Relaxed structures: Pmmn Cu3Al(001) on Pmc21 AlGaN2(010) [wurtzite (10-10)]

3 cells of Cu3Al(001) on 4 of AlGaN2(010), with [010] along [001]; the film is strained by +0.3% and −0.2% in the plane and +0.1% along its normal. The learned potential PET-MAD placed the film on the substrate, for up to three pairs of terminations. DFT then relaxed up to 6 Å on each side of the interface, with the rest of the substrate held and the rest of the film rigid, and the same atoms of each slab alone.

The interface (50 Al, 54 Cu, 32 Ga and 64 N atoms), relaxed in r2SCAN+rVV10:
200
Lattice="0 5.0877 0 -12.5658 0 0 0 0 48" pbc="T T F"
N -9.424 1.965 7.269
N -6.283 1.965 7.269
N -3.141 1.965 7.269
N 0 1.965 7.269
Ga -9.425 0.17 7.483
Ga -6.283 0.17 7.483
Ga -3.142 0.17 7.483
Ga 0 0.17 7.483
Al -10.994 2.531 8.032
Al -7.853 2.531 8.032
Al -4.711 2.531 8.032
Al -1.57 2.531 8.032
N -10.995 4.422 8.138
N -7.853 4.422 8.138
N -4.712 4.422 8.138
N -1.57 4.422 8.138
N -10.995 1.895 9.873
N -7.854 1.895 9.873
N -4.713 1.895 9.873
N -1.571 1.895 9.873
Al -10.995 0.012 9.957
Al -7.854 0.012 9.957
Al -4.712 0.012 9.957
Al -1.571 0.012 9.957
Ga -9.425 2.53 10.801
Ga -6.283 2.53 10.801
Ga -3.142 2.53 10.801
Ga -0.001 2.53 10.801
N -9.425 4.499 10.783
N -6.283 4.499 10.783
N -3.142 4.499 10.783
N 0 4.499 10.783
Ga -9.424 0.002 12.641
Ga -6.283 0.002 12.641
Ga -3.142 0.002 12.641
Ga 0 0.002 12.641
N -9.424 1.963 12.67
N -6.283 1.963 12.67
N -3.142 1.963 12.67
N 0 1.963 12.67
Al -10.995 2.544 13.542
Al -7.854 2.544 13.542
Al -4.712 2.544 13.542
Al -1.571 2.544 13.542
N -10.995 4.433 13.579
N -7.854 4.433 13.579
N -4.712 4.433 13.579
N -1.571 4.433 13.579
Al -10.995 0 15.344
Al -7.854 0 15.344
Al -4.712 0 15.344
Al -1.571 0 15.344
N -10.995 1.889 15.307
N -7.854 1.889 15.307
N -4.712 1.889 15.307
N -1.571 1.889 15.307
Ga -9.424 2.546 16.245
Ga -6.283 2.546 16.245
Ga -3.142 2.546 16.245
Ga 0 2.546 16.245
N -9.424 4.507 16.216
N -6.283 4.507 16.216
N -3.142 4.507 16.216
N 0 4.507 16.216
Ga -9.424 0.002 18.076
Ga -6.283 0.002 18.076
Ga -3.142 0.002 18.076
Ga 0 0.002 18.076
N -9.424 1.963 18.105
N -6.283 1.963 18.105
N -3.142 1.963 18.105
N 0 1.963 18.105
Al -10.995 2.544 18.977
Al -7.854 2.544 18.977
Al -4.712 2.544 18.977
Al -1.571 2.544 18.977
N -10.995 4.433 19.014
N -7.854 4.433 19.014
N -4.712 4.433 19.014
N -1.571 4.433 19.014
N -10.995 1.889 20.742
N -7.854 1.889 20.742
N -4.712 1.889 20.742
N -1.571 1.889 20.742
Al -10.995 0 20.779
Al -7.854 0 20.779
Al -4.712 0 20.779
Al -1.571 0 20.779
Ga -9.424 2.546 21.68
Ga -6.283 2.546 21.68
Ga -3.142 2.546 21.68
Ga 0 2.546 21.68
N -9.424 4.507 21.651
N -6.283 4.507 21.651
N -3.142 4.507 21.651
N 0 4.507 21.651
Ga -12.552 0.016 23.479
Ga -3.155 0.016 23.479
N -9.435 1.963 23.547
N -6.273 1.963 23.547
N -3.14 1.967 23.529
N -0.002 1.967 23.529
Ga -9.432 5.086 23.527
Ga -6.276 5.086 23.527
Al -7.854 2.544 24.397
Al -11.014 2.552 24.415
Al -4.694 2.552 24.415
Al -1.571 2.565 24.389
N -1.571 4.441 24.356
N -11.022 4.441 24.461
N -7.854 4.433 24.462
N -4.685 4.441 24.461
Al -1.571 0.041 26.06
N -1.571 1.905 26.148
N -11.043 1.885 26.188
N -7.854 1.87 26.167
N -4.665 1.885 26.188
Al -11.09 5.083 26.248
Al -4.618 5.083 26.248
Al -7.854 5.069 26.252
N -9.487 4.484 27.037
N -6.221 4.484 27.037
Ga -9.428 2.52 27.069
Ga -6.279 2.52 27.069
N -3.005 4.515 27.114
N -0.137 4.515 27.114
Ga -3.13 2.523 27.212
Ga -0.012 2.523 27.212
Al -1.571 4.533 28.567
Al -9.779 4.533 28.911
Al -5.929 4.533 28.911
Cu -1.571 2 29.151
Cu -9.938 1.966 29.316
Cu -5.77 1.966 29.316
Cu -12.039 0.681 29.664
Cu -3.669 0.681 29.664
Cu -12.038 3.21 29.735
Cu -3.67 3.21 29.735
Cu -7.854 3.199 29.836
Cu -7.854 0.693 29.864
Cu -1.571 0.569 31.104
Cu -9.98 0.609 31.278
Cu -5.728 0.609 31.278
Cu -9.966 3.213 31.341
Cu -5.742 3.213 31.341
Cu -1.571 3.203 31.251
Al -12.063 1.897 31.96
Al -7.854 1.916 32.041
Al -3.645 1.897 31.96
Cu -12.065 4.448 31.95
Cu -3.644 4.448 31.95
Cu -7.854 4.458 32.01
Cu -1.571 1.898 33.45
Al -1.571 4.463 33.446
Cu -9.963 1.904 33.495
Cu -5.745 1.904 33.495
Al -9.96 4.46 33.496
Al -5.749 4.46 33.496
Cu -12.043 0.629 34.235
Cu -7.854 0.629 34.235
Cu -3.666 0.629 34.235
Cu -12.043 3.181 34.235
Cu -7.854 3.181 34.235
Cu -3.666 3.181 34.235
Cu -9.948 0.637 35.687
Cu -5.76 0.637 35.687
Cu -1.571 0.637 35.687
Cu -9.948 3.173 35.687
Cu -5.76 3.173 35.687
Cu -1.571 3.173 35.687
Al -12.043 1.905 36.417
Al -7.854 1.905 36.417
Al -3.666 1.905 36.417
Cu -12.043 4.447 36.42
Cu -7.854 4.447 36.42
Cu -3.665 4.447 36.42
Cu -9.949 1.904 37.925
Cu -5.76 1.904 37.925
Cu -1.572 1.904 37.925
Al -9.949 4.449 37.902
Al -5.76 4.449 37.902
Al -1.572 4.449 37.902
Cu -12.042 0.632 38.61
Cu -7.854 0.632 38.61
Cu -3.665 0.632 38.61
Cu -12.044 3.176 38.61
Cu -7.855 3.176 38.61
Cu -3.667 3.176 38.61
Cu -9.947 0.625 40.157
Cu -5.759 0.625 40.157
Cu -1.57 0.625 40.157
Cu -9.948 3.178 40.157
Cu -5.759 3.178 40.157
Cu -1.571 3.178 40.157
Al -12.043 1.903 40.802
Al -7.854 1.903 40.802
Al -3.666 1.903 40.802
Cu -12.041 4.447 40.756
Cu -7.852 4.447 40.756
Cu -3.664 4.447 40.756

The strained slab of Pmmn Cu3Al(001) alone (18 Al and 54 Cu atoms), relaxed in r2SCAN+rVV10:
72
Lattice="0 5.0877 0 -12.5658 0 0 0 0 25.6" pbc="T T F"
Al -9.95 4.481 6.931
Al -5.761 4.481 6.931
Al -1.572 4.481 6.931
Cu -9.949 1.937 6.984
Cu -5.761 1.937 6.984
Cu -1.572 1.937 6.984
Cu -12.044 0.661 7.573
Cu -7.855 0.661 7.573
Cu -3.667 0.661 7.573
Cu -12.044 3.213 7.573
Cu -7.855 3.213 7.573
Cu -3.667 3.213 7.573
Cu -9.949 0.667 9.117
Cu -5.761 0.667 9.117
Cu -1.572 0.667 9.117
Cu -9.949 3.209 9.117
Cu -5.76 3.209 9.117
Cu -1.572 3.209 9.117
Al -12.043 1.938 9.829
Al -7.855 1.938 9.829
Al -3.666 1.938 9.829
Cu -12.043 4.482 9.815
Cu -7.855 4.482 9.815
Cu -3.666 4.482 9.815
Cu -9.949 1.938 11.318
Cu -5.76 1.938 11.318
Cu -1.572 1.938 11.318
Al -9.949 4.482 11.315
Al -5.76 4.482 11.315
Al -1.572 4.482 11.315
Cu -12.043 0.662 12.073
Cu -7.855 0.662 12.073
Cu -3.666 0.662 12.073
Cu -12.043 3.215 12.073
Cu -7.855 3.215 12.073
Cu -3.666 3.215 12.073
Cu -9.949 0.671 13.525
Cu -5.76 0.671 13.525
Cu -1.572 0.671 13.525
Cu -9.949 3.206 13.525
Cu -5.76 3.206 13.525
Cu -1.572 3.206 13.525
Al -12.043 1.938 14.255
Al -7.855 1.938 14.255
Al -3.666 1.938 14.255
Cu -12.043 4.481 14.258
Cu -7.854 4.481 14.258
Cu -3.666 4.481 14.258
Al -9.95 4.482 15.741
Al -5.761 4.482 15.741
Al -1.572 4.482 15.741
Cu -9.949 1.937 15.764
Cu -5.761 1.937 15.764
Cu -1.572 1.937 15.764
Cu -12.043 0.665 16.449
Cu -7.854 0.665 16.449
Cu -3.666 0.665 16.449
Cu -12.044 3.21 16.449
Cu -7.856 3.21 16.449
Cu -3.667 3.21 16.449
Cu -9.948 0.658 17.995
Cu -5.759 0.658 17.995
Cu -1.57 0.658 17.995
Cu -9.948 3.212 17.995
Cu -5.76 3.212 17.995
Cu -1.571 3.212 17.995
Al -12.043 1.936 18.64
Al -7.855 1.936 18.64
Al -3.666 1.936 18.64
Cu -12.041 4.48 18.594
Cu -7.853 4.48 18.594
Cu -3.664 4.48 18.594

The interface (50 Al, 54 Cu, 32 Ga and 64 N atoms), relaxed in r2SCAN+rVV10:
200
Lattice="0 5.0877 0 -12.5658 0 0 0 0 48" pbc="T T F"
N -9.424 1.965 7.345
N -6.283 1.965 7.345
N -3.141 1.965 7.345
N 0 1.965 7.345
Ga -9.425 0.17 7.558
Ga -6.283 0.17 7.558
Ga -3.142 0.17 7.558
Ga 0 0.17 7.558
Al -10.994 2.531 8.107
Al -7.853 2.531 8.107
Al -4.711 2.531 8.107
Al -1.57 2.531 8.107
N -10.995 4.422 8.214
N -7.853 4.422 8.214
N -4.712 4.422 8.214
N -1.57 4.422 8.214
N -10.995 1.895 9.949
N -7.854 1.895 9.949
N -4.713 1.895 9.949
N -1.571 1.895 9.949
Al -10.995 0.012 10.033
Al -7.854 0.012 10.033
Al -4.712 0.012 10.033
Al -1.571 0.012 10.033
Ga -9.425 2.53 10.877
Ga -6.283 2.53 10.877
Ga -3.142 2.53 10.877
Ga -0.001 2.53 10.877
N -9.425 4.499 10.858
N -6.283 4.499 10.858
N -3.142 4.499 10.858
N 0 4.499 10.858
Ga -9.424 0.002 12.716
Ga -6.283 0.002 12.716
Ga -3.142 0.002 12.716
Ga 0 0.002 12.716
N -9.424 1.963 12.745
N -6.283 1.963 12.745
N -3.142 1.963 12.745
N 0 1.963 12.745
Al -10.995 2.544 13.617
Al -7.854 2.544 13.617
Al -4.712 2.544 13.617
Al -1.571 2.544 13.617
N -10.995 4.433 13.655
N -7.854 4.433 13.655
N -4.712 4.433 13.655
N -1.571 4.433 13.655
Al -10.995 0 15.42
Al -7.854 0 15.42
Al -4.712 0 15.42
Al -1.571 0 15.42
N -10.995 1.889 15.383
N -7.854 1.889 15.383
N -4.712 1.889 15.383
N -1.571 1.889 15.383
Ga -9.424 2.546 16.321
Ga -6.283 2.546 16.321
Ga -3.142 2.546 16.321
Ga 0 2.546 16.321
N -9.424 4.507 16.292
N -6.283 4.507 16.292
N -3.142 4.507 16.292
N 0 4.507 16.292
Ga -9.424 0.002 18.151
Ga -6.283 0.002 18.151
Ga -3.142 0.002 18.151
Ga 0 0.002 18.151
N -9.424 1.963 18.18
N -6.283 1.963 18.18
N -3.142 1.963 18.18
N 0 1.963 18.18
Al -10.995 2.544 19.053
Al -7.854 2.544 19.053
Al -4.712 2.544 19.053
Al -1.571 2.544 19.053
N -10.995 4.433 19.09
N -7.854 4.433 19.09
N -4.712 4.433 19.09
N -1.571 4.433 19.09
N -10.995 1.889 20.818
N -7.854 1.889 20.818
N -4.712 1.889 20.818
N -1.571 1.889 20.818
Al -10.995 0 20.855
Al -7.854 0 20.855
Al -4.712 0 20.855
Al -1.571 0 20.855
N -9.424 4.507 21.727
N -6.283 4.507 21.727
N -3.142 4.507 21.727
N 0 4.507 21.727
Ga -9.424 2.546 21.756
Ga -6.283 2.546 21.756
Ga -3.142 2.546 21.756
Ga 0 2.546 21.756
Ga -6.27 0.002 23.586
Ga -3.156 0.002 23.587
N -9.415 1.952 23.604
N -6.266 1.96 23.611
N -3.159 1.96 23.611
N -0.01 1.952 23.604
Ga -9.426 5.081 23.583
Ga 0.001 5.081 23.584
Al -10.996 2.534 24.448
Al -7.839 2.54 24.468
Al -4.713 2.548 24.515
Al -1.586 2.54 24.468
N -10.996 4.418 24.51
N -7.844 4.425 24.49
N -1.582 4.425 24.491
N -4.713 4.441 24.558
N -10.996 1.831 26.193
N -7.824 1.863 26.227
N -1.602 1.863 26.228
Al -4.713 0.001 26.345
N -4.713 1.897 26.302
Al -10.996 5.033 26.318
Al -7.86 5.064 26.258
Al -1.566 5.064 26.258
Ga -12.549 2.497 27.098
Ga -9.442 2.497 27.097
N -9.403 4.437 27.09
N -0.023 4.437 27.09
N -6.317 4.511 27.189
N -3.109 4.511 27.189
Ga -6.303 2.528 27.286
Ga -3.123 2.528 27.286
Al -6.744 4.98 29.036
Al -2.687 4.98 29.037
Cu -9.004 3.836 29.064
Cu -0.427 3.836 29.063
Cu -8.933 1.223 29.156
Cu -0.499 1.224 29.156
Cu -4.716 1.287 29.237
Cu -4.716 3.696 29.352
Cu -10.999 2.469 29.745
Cu -6.841 2.406 29.773
Cu -2.591 2.406 29.774
Al -10.999 5.069 29.906
Al -8.896 2.526 31.258
Al -0.539 2.526 31.258
Cu -8.834 5.045 31.257
Cu -0.602 5.045 31.256
Cu -4.718 5.061 31.285
Al -4.717 2.48 31.421
Cu -6.817 1.222 32.038
Cu -2.618 1.222 32.038
Cu -11.001 3.754 32.04
Cu -6.795 3.76 31.985
Cu -2.64 3.759 31.985
Cu -11.001 1.246 32.056
Cu -8.905 1.227 33.475
Cu -4.718 1.208 33.52
Cu -0.53 1.227 33.475
Cu -8.89 3.786 33.469
Cu -4.718 3.795 33.506
Cu -0.545 3.786 33.469
Cu -11.001 2.501 34.252
Cu -6.812 2.501 34.252
Cu -2.623 2.501 34.252
Al -11.001 5.045 34.265
Al -6.812 5.045 34.265
Al -2.623 5.045 34.265
Al -8.906 2.501 35.721
Al -4.718 2.501 35.721
Al -0.529 2.501 35.721
Cu -8.906 5.045 35.733
Cu -4.718 5.045 35.733
Cu -0.529 5.045 35.733
Cu -11.001 1.232 36.46
Cu -6.813 1.232 36.46
Cu -2.624 1.232 36.46
Cu -11.001 3.769 36.461
Cu -6.812 3.769 36.461
Cu -2.623 3.769 36.461
Cu -8.906 1.237 37.945
Cu -4.718 1.237 37.945
Cu -0.529 1.237 37.945
Cu -8.907 3.764 37.944
Cu -4.718 3.764 37.944
Cu -0.53 3.764 37.944
Cu -11.002 2.499 38.631
Cu -6.813 2.499 38.631
Cu -2.624 2.499 38.631
Al -11.001 5.045 38.644
Al -6.813 5.045 38.644
Al -2.624 5.045 38.644
Cu -8.908 5.042 40.191
Cu -4.719 5.042 40.191
Cu -0.531 5.042 40.191
Al -8.91 2.5 40.278
Al -4.721 2.5 40.278
Al -0.532 2.5 40.278
Cu -11.004 1.218 40.789
Cu -6.816 1.218 40.789
Cu -2.627 1.218 40.789
Cu -11.004 3.78 40.79
Cu -6.816 3.78 40.79
Cu -2.627 3.78 40.79

The strained slab of Pmmn Cu3Al(001) alone (18 Al and 54 Cu atoms), relaxed in r2SCAN+rVV10:
72
Lattice="0 5.0877 0 -12.5658 0 0 0 0 25.6" pbc="T T F"
Cu -8.91 1.21 6.974
Cu -4.721 1.21 6.974
Cu -0.533 1.21 6.974
Cu -8.91 3.726 6.974
Cu -4.721 3.727 6.974
Cu -0.533 3.727 6.974
Al -11.004 5.012 7.516
Al -6.816 5.012 7.517
Al -2.627 5.012 7.517
Cu -11.004 2.468 7.573
Cu -6.815 2.468 7.573
Cu -2.627 2.468 7.573
Al -8.909 2.469 9.101
Al -4.72 2.469 9.101
Al -0.532 2.469 9.101
Cu -8.909 5.013 9.133
Cu -4.72 5.013 9.133
Cu -0.532 5.013 9.133
Cu -11.003 1.196 9.837
Cu -6.815 1.196 9.837
Cu -2.626 1.196 9.837
Cu -11.003 3.742 9.837
Cu -6.815 3.741 9.837
Cu -2.626 3.742 9.837
Cu -8.909 1.194 11.307
Cu -4.72 1.194 11.307
Cu -0.531 1.194 11.307
Cu -8.909 3.744 11.307
Cu -4.72 3.744 11.307
Cu -0.531 3.744 11.307
Cu -11.003 2.469 12.059
Cu -6.814 2.469 12.059
Cu -2.626 2.469 12.059
Al -11.003 5.013 12.072
Al -6.814 5.013 12.072
Al -2.626 5.013 12.072
Al -8.909 2.469 13.528
Al -4.72 2.469 13.528
Al -0.531 2.469 13.528
Cu -8.909 5.013 13.54
Cu -4.72 5.013 13.54
Cu -0.531 5.013 13.54
Cu -11.003 1.2 14.267
Cu -6.815 1.2 14.267
Cu -2.626 1.2 14.267
Cu -11.003 3.738 14.268
Cu -6.814 3.738 14.268
Cu -2.626 3.738 14.268
Cu -8.909 1.206 15.752
Cu -4.72 1.206 15.752
Cu -0.531 1.206 15.752
Cu -8.909 3.732 15.751
Cu -4.721 3.732 15.751
Cu -0.532 3.732 15.751
Cu -11.004 2.468 16.439
Cu -6.815 2.468 16.439
Cu -2.627 2.468 16.439
Al -11.003 5.013 16.451
Al -6.815 5.013 16.451
Al -2.626 5.013 16.451
Cu -8.91 5.011 17.998
Cu -4.722 5.011 17.998
Cu -0.533 5.011 17.998
Al -8.912 2.468 18.085
Al -4.723 2.468 18.085
Al -0.535 2.468 18.085
Cu -11.006 1.187 18.597
Cu -6.818 1.187 18.597
Cu -2.629 1.187 18.597
Cu -11.007 3.748 18.597
Cu -6.818 3.748 18.597
Cu -2.629 3.748 18.597
